Relaxed structures: InP/Cd0.1875Mg0.8125Se on InP(110)

Each layer is strained to the substrate's lattice, and an alloy is one quasirandom cell.

Bulk Cd0.1875Mg0.8125Se, strained in its (110) plane (3 Cd, 13 Mg and 16 Se atoms), relaxed in r2SCAN+rVV10:
32
Lattice="8.3226 0 0 0 11.77 0 0 0 8.5491" pbc="T T T"
Cd 0 0.019 1.067
Mg 4.162 0.034 1.06
Se 2.077 4.3 1.075
Se 6.245 4.3 1.075
Cd 0 5.916 1.056
Cd 4.161 5.909 1.055
Se 2.138 10.244 1.075
Se 6.184 10.244 1.075
Se 4.161 1.454 3.202
Mg 2.083 2.944 3.246
Mg 6.238 2.944 3.247
Mg 2.085 8.838 3.218
Mg 6.238 8.837 3.218
Se -0.001 1.482 3.267
Se 0 7.375 3.259
Se 4.161 7.363 3.259
Mg 4.161 0.029 5.329
Se 2.091 10.297 5.331
Se 6.232 10.297 5.33
Mg 0 11.753 5.335
Se 2.083 4.409 5.355
Se 6.24 4.409 5.355
Mg 0 5.899 5.356
Mg 4.161 5.899 5.355
Se 0 1.474 7.412
Se 0 7.404 7.426
Se 4.162 7.394 7.425
Se 4.162 1.447 7.466
Mg 2.084 2.94 7.464
Mg 6.239 2.941 7.463
Mg 2.084 8.878 7.466
Mg 6.24 8.878 7.465

A superlattice of the two layers (6 Cd, 32 In, 26 Mg, 32 P and 32 Se atoms), relaxed in r2SCAN:
128
Lattice="8.3226 0 0 0 11.77 0 0 0 33.7436" pbc="T T T"
P 2.081 4.409 0.963
P 6.242 4.409 0.963
P 2.08 10.295 0.963
P 6.242 10.295 0.963
In 0 5.833 1.122
In 4.161 5.832 1.124
In 0 11.718 1.126
In 4.161 11.719 1.118
P 0 1.531 3.107
P 4.161 1.53 3.103
In 2.081 3.005 3.078
In 6.242 3.005 3.078
P 0 7.414 3.105
P 4.161 7.414 3.106
In 2.081 8.889 3.079
In 6.242 8.889 3.078
In 0 0.05 5.183
In 4.161 0.05 5.183
P 2.081 4.459 5.179
P 6.242 4.459 5.179
In 0 5.935 5.184
In 4.161 5.934 5.184
P 2.081 10.345 5.178
P 6.242 10.345 5.178
P 0 1.521 7.265
P 4.161 1.519 7.268
In 2.081 2.992 7.264
In 6.242 2.992 7.264
P 0 7.407 7.266
P 4.161 7.407 7.264
In 2.081 8.879 7.263
In 6.242 8.879 7.263
In 0 0.052 9.346
P 2.081 4.464 9.349
P 6.242 4.464 9.349
In 0 5.936 9.348
In 4.161 5.936 9.344
P 2.081 10.349 9.349
P 6.242 10.349 9.349
In 4.161 0.053 9.354
P 0 1.524 11.427
P 4.161 1.524 11.439
In 2.081 2.997 11.434
In 6.242 2.997 11.434
P 0 7.401 11.435
P 4.161 7.404 11.428
In 2.081 8.877 11.431
In 6.242 8.877 11.431
In 0 0.058 13.513
In 4.161 0.071 13.537
P 2.083 4.47 13.525
P 6.24 4.47 13.525
In 0 5.94 13.529
In 4.161 5.94 13.515
P 2.083 10.365 13.507
P 6.239 10.365 13.507
In 2.102 2.895 15.519
In 6.221 2.896 15.519
In 2.085 8.814 15.511
In 6.237 8.814 15.511
P 0 1.498 15.598
P 0 7.397 15.611
P 4.161 7.384 15.601
P 4.161 1.444 15.67
Mg 4.161 0.018 17.736
Cd 0 0.072 17.668
Cd 0 5.958 17.672
Cd 4.161 5.956 17.67
Se 2.08 4.301 17.781
Se 6.243 4.301 17.781
Se 2.123 10.226 17.777
Se 6.2 10.226 17.777
Se 0 1.439 19.949
Se 4.161 1.399 19.9
Mg 2.089 2.888 19.921
Mg 6.234 2.888 19.921
Se 0 7.331 19.949
Se 4.161 7.326 19.947
Mg 2.082 8.79 19.913
Mg 6.241 8.79 19.913
Se 2.085 4.362 22.015
Se 6.237 4.362 22.015
Mg 0 5.839 22.019
Mg 4.161 5.842 22.017
Se 2.085 10.259 22.011
Se 6.238 10.259 22.011
Mg 0 11.72 22.014
Mg 4.161 11.738 22.018
Se 0 1.446 24.082
Se 4.161 1.403 24.139
Mg 2.092 2.898 24.116
Mg 6.231 2.898 24.116
Se 4.161 7.341 24.085
Se 0 7.352 24.085
Mg 2.085 8.818 24.126
Mg 6.237 8.818 24.125
Se 2.079 4.26 26.274
Se 6.243 4.26 26.274
Cd 0 5.878 26.273
Cd 4.161 5.875 26.277
Se 2.139 10.201 26.275
Se 6.184 10.201 26.275
Cd 0 11.752 26.282
Mg 4.161 11.756 26.274
Se 4.161 1.402 28.413
Mg 2.092 2.898 28.429
Mg 6.23 2.898 28.429
Mg 2.086 8.812 28.418
Mg 6.237 8.812 28.418
Se 0 1.447 28.488
Se 4.161 7.337 28.48
Se 0 7.35 28.472
Se 2.083 4.363 30.524
Se 6.24 4.363 30.524
Mg 0 5.838 30.534
Mg 4.161 5.839 30.546
Se 2.083 10.252 30.532
Se 6.24 10.252 30.532
Mg 4.161 11.73 30.525
Mg 0 11.717 30.551
Se 0 1.446 32.642
Se 4.161 1.446 32.628
Se 0 7.327 32.633
Se 4.161 7.33 32.64
Mg 2.08 2.954 32.669
Mg 6.243 2.954 32.669
Mg 2.08 8.838 32.67
Mg 6.242 8.838 32.67
